Relaxed crystal structures

K2Hg2CdS4 (Pbcn), relaxed in r2SCAN+rVV10:
{"group": "Pbcn", "cell": {"a": 10.412, "b": 6.586, "c": 13.672}, "sites": [["K", "8d", 0.1217, 0.733, 0.4978], ["Hg", "8d", 0.1557, 0.5957, 0.2408], ["Cd", "4c", 0, 0.0962, 0.25], ["S", "8d", 0.1324, 0.3343, 0.3597], ["S", "8d", 0.1284, 0.8737, 0.1312]]}

Hg2Cd2GeS6 (Cc), relaxed in r2SCAN+rVV10:
{"group": "Cc", "cell": {"a": 12.379, "b": 7.107, "c": 12.423, "beta": 110}, "sites": [["Cd", "4a", 0.812, 0.6883, 0.832], ["Cd", "4a", 0.0222, 0.1075, 0.9965], ["Hg", "4a", 0.182, 0.5751, 0.9899], ["Hg", "4a", -0.0031, 0.6257, 0.1809], ["Ge", "4a", 0.2446, 0.7289, 0.743], ["S", "4a", 0.001, 0.7532, -0.007], ["S", "4a", 0.6282, 0.769, 0.8756], ["S", "4a", 0.0574, 0.7404, 0.6936], ["S", "4a", 0.3214, 0.4771, 0.6971], ["S", "4a", 0.2884, -0.0238, 0.6573], ["S", "4a", 0.323, 0.7836, 0.9288]]}

RbHg3Cd3GeAs3S12 (R3), relaxed in r2SCAN+rVV10:
{"group": "R3", "cell": {"a": 14.916, "c": 9.061}, "sites": [["Rb", "3a", 0, 0, 0.996], ["Hg", "9b", -0.0187, 0.7433, 0.5263], ["Cd", "9b", 0.7445, 0.7578, 0.4903], ["Ge", "3a", 0, 0, 0.4746], ["As", "9b", 0.1657, 0.3295, 0.8363], ["S", "9b", 0.9128, 0.8513, 0.6296], ["S", "9b", 0.1952, 0.3697, 0.5927], ["S", "9b", 0.5527, 0.8823, 0.9038], ["S", "9b", 0.3357, 0.8971, 0.8777]]}

TlHg3Cd3GeAs3S12 (R3), relaxed in r2SCAN+rVV10:
{"group": "R3", "cell": {"a": 14.897, "c": 9.093}, "sites": [["Tl", "3a", 0, 0, 0.9039], ["Hg", "9b", -0.0111, 0.7449, 0.5181], ["Cd", "9b", 0.7442, 0.7548, 0.4939], ["Ge", "3a", 0, 0, 0.4683], ["As", "9b", 0.1659, 0.331, 0.8363], ["S", "9b", 0.9162, 0.8505, 0.625], ["S", "9b", 0.1931, 0.3727, 0.5932], ["S", "9b", 0.5528, 0.884, 0.9004], ["S", "9b", 0.3359, 0.8953, 0.883]]}

RbHg3Cd3GeAs3S12 (R3), relaxed in r2SCAN:
{"group": "R3", "cell": {"a": 15.09, "c": 9.164}, "sites": [["Rb", "3a", 0, 0, 0.9889], ["Hg", "9b", -0.011, 0.7472, 0.5177], ["Cd", "9b", 0.7484, 0.7546, 0.4973], ["Ge", "3a", 0, 0, 0.4749], ["As", "9b", 0.165, 0.3292, 0.8363], ["S", "9b", 0.9182, 0.8508, 0.6261], ["S", "9b", 0.1883, 0.3672, 0.5942], ["S", "9b", 0.5575, 0.8869, 0.8977], ["S", "9b", 0.3329, 0.8951, 0.8859]]}

CsHg3Cd3GeAs3Se12 (R3), relaxed in r2SCAN+rVV10:
{"group": "R3", "cell": {"a": 15.539, "c": 9.47}, "sites": [["Cs", "3a", 0, 0, 0.9995], ["Hg", "9b", -0.008, 0.749, 0.5133], ["Cd", "9b", 0.7482, 0.7543, 0.498], ["Ge", "3a", 0, 0, 0.4753], ["As", "9b", 0.1648, 0.3285, 0.8374], ["Se", "9b", 0.9179, 0.8494, 0.6328], ["Se", "9b", 0.1907, 0.3722, 0.59], ["Se", "9b", 0.5523, 0.8867, 0.8965], ["Se", "9b", 0.3372, 0.8938, 0.8856]]}

TlHg3Cd3GeAs3Se12 (R3), relaxed in r2SCAN+rVV10:
{"group": "R3", "cell": {"a": 15.492, "c": 9.491}, "sites": [["Tl", "3a", 0, 0, 0.8932], ["Hg", "9b", -0.002, 0.7486, 0.5071], ["Cd", "9b", 0.7462, 0.7516, 0.4997], ["Ge", "3a", 0, 0, 0.4698], ["As", "9b", 0.1652, 0.3299, 0.8374], ["Se", "9b", 0.92, 0.848, 0.6279], ["Se", "9b", 0.1902, 0.3761, 0.5909], ["Se", "9b", 0.5513, 0.8871, 0.894], ["Se", "9b", 0.3376, 0.892, 0.8893]]}

TlHg3Cd3SnAs3Se12 (R3), relaxed in r2SCAN+rVV10:
{"group": "R3", "cell": {"a": 15.603, "c": 9.477}, "sites": [["Tl", "3a", 0, 0, 0.8808], ["Hg", "9b", 0, 0.7485, 0.5066], ["Cd", "9b", 0.7447, 0.7495, 0.5009], ["Sn", "3a", 0, 0, 0.445], ["As", "9b", 0.1659, 0.3307, 0.8385], ["Se", "9b", 0.9181, 0.8436, 0.626], ["Se", "9b", 0.1891, 0.3752, 0.5909], ["Se", "9b", 0.5521, 0.8882, 0.8924], ["Se", "9b", 0.3366, 0.8914, 0.8901]]}

TlHg3Cd3SnSb3Se12 (R3), relaxed in r2SCAN+rVV10:
{"group": "R3", "cell": {"a": 15.804, "c": 9.665}, "sites": [["Tl", "3a", 0, 0, 0.8691], ["Hg", "9b", -0.001, 0.75, 0.5066], ["Cd", "9b", 0.7465, 0.7509, 0.5016], ["Sn", "3a", 0, 0, 0.4459], ["Sb", "9b", 0.1601, 0.3181, 0.8435], ["Se", "9b", 0.9188, 0.845, 0.6225], ["Se", "9b", 0.1871, 0.3712, 0.586], ["Se", "9b", 0.5536, 0.8929, 0.8975], ["Se", "9b", 0.339, 0.896, 0.8957]]}

TlHg3Cd3GeSb3Se12 (R3), relaxed in r2SCAN+rVV10:
{"group": "R3", "cell": {"a": 15.69, "c": 9.68}, "sites": [["Tl", "3a", 0, 0, 0.8806], ["Hg", "9b", -0.0023, 0.7504, 0.5064], ["Cd", "9b", 0.7481, 0.7529, 0.5005], ["Ge", "3a", 0, 0, 0.4699], ["Sb", "9b", 0.1593, 0.3173, 0.8424], ["Se", "9b", 0.9209, 0.8492, 0.6242], ["Se", "9b", 0.1881, 0.3722, 0.586], ["Se", "9b", 0.5529, 0.8922, 0.8984], ["Se", "9b", 0.3401, 0.8966, 0.8951]]}

TlHg3Cd3SnAs3Se12 (P1), relaxed in r2SCAN+rVV10:
{"group": "P1", "cell": {"a": 11.001, "b": 11.01, "c": 9.542, "alpha": 54.83, "beta": 54.85, "gamma": 90.39}, "sites": [["Tl", "1a", 0.6171, 0.6237, 0.8848], ["Cd", "1a", 0.7465, 0.2523, 0.4976], ["Cd", "1a", 0.2546, 0.7488, 0.4922], ["Cd", "1a", 0.7499, -0.0021, 0.0062], ["Hg", "1a", 0.2513, -0.0041, -0.0007], ["Hg", "1a", -0.0049, 0.2536, 0], ["Hg", "1a", -0.0044, 0.7465, 0.0056], ["Sn", "1a", 0.0583, 0.0586, 0.4402], ["As", "1a", 0.499, 0.4992, 0.4955], ["As", "1a", 0.4982, 0.9951, 0.5049], ["As", "1a", 0.9953, 0.4989, 0.5034], ["Se", "1a", 0.9533, 0.9549, 0.3111], ["Se", "1a", 0.7248, 0.7249, 0.3362], ["Se", "1a", 0.2749, 0.0585, 0.6658], ["Se", "1a", 0.0584, 0.2755, 0.6669], ["Se", "1a", 0.7212, 0.9572, 0.7788], ["Se", "1a", 0.5015, 0.2762, 0.7803], ["Se", "1a", 0.9574, 0.721, 0.7725], ["Se", "1a", 0.2768, 0.5038, 0.7779], ["Se", "1a", 0.722, 0.2875, 0.2151], ["Se", "1a", 0.057, 0.4992, 0.2162], ["Se", "1a", 0.2879, 0.7241, 0.211], ["Se", "1a", 0.5022, 0.057, 0.2145]]}

Tl2Hg3Cd3Sn2As2Se12 (C2), relaxed in r2SCAN+rVV10:
{"group": "C2", "cell": {"a": 16.013, "b": 10.746, "c": 10.809, "beta": 132.43}, "sites": [["Tl", "4c", 0.144, 0, 0.608], ["Hg", "2a", 0, 0.7717, 0], ["Hg", "4c", 0.0004, 0.4943, 0.2868], ["Cd", "2a", 0, 0.2373, 0], ["Cd", "4c", 0.243, 0.9986, 0.2398], ["Sn", "4c", 0.2382, 0.7753, 0.5125], ["As", "4c", 0.2434, 0.7432, 0.9999], ["Se", "4c", 0.1107, 0.1016, 0.2727], ["Se", "4c", 0.1106, 0.9009, 0.9338], ["Se", "4c", 0.118, 0.6716, 0.7135], ["Se", "4c", 0.1199, 0.3314, 0.5295], ["Se", "4c", 0.1345, 0.6141, 0.2572], ["Se", "4c", 0.1498, 0.3835, 0.0255]]}
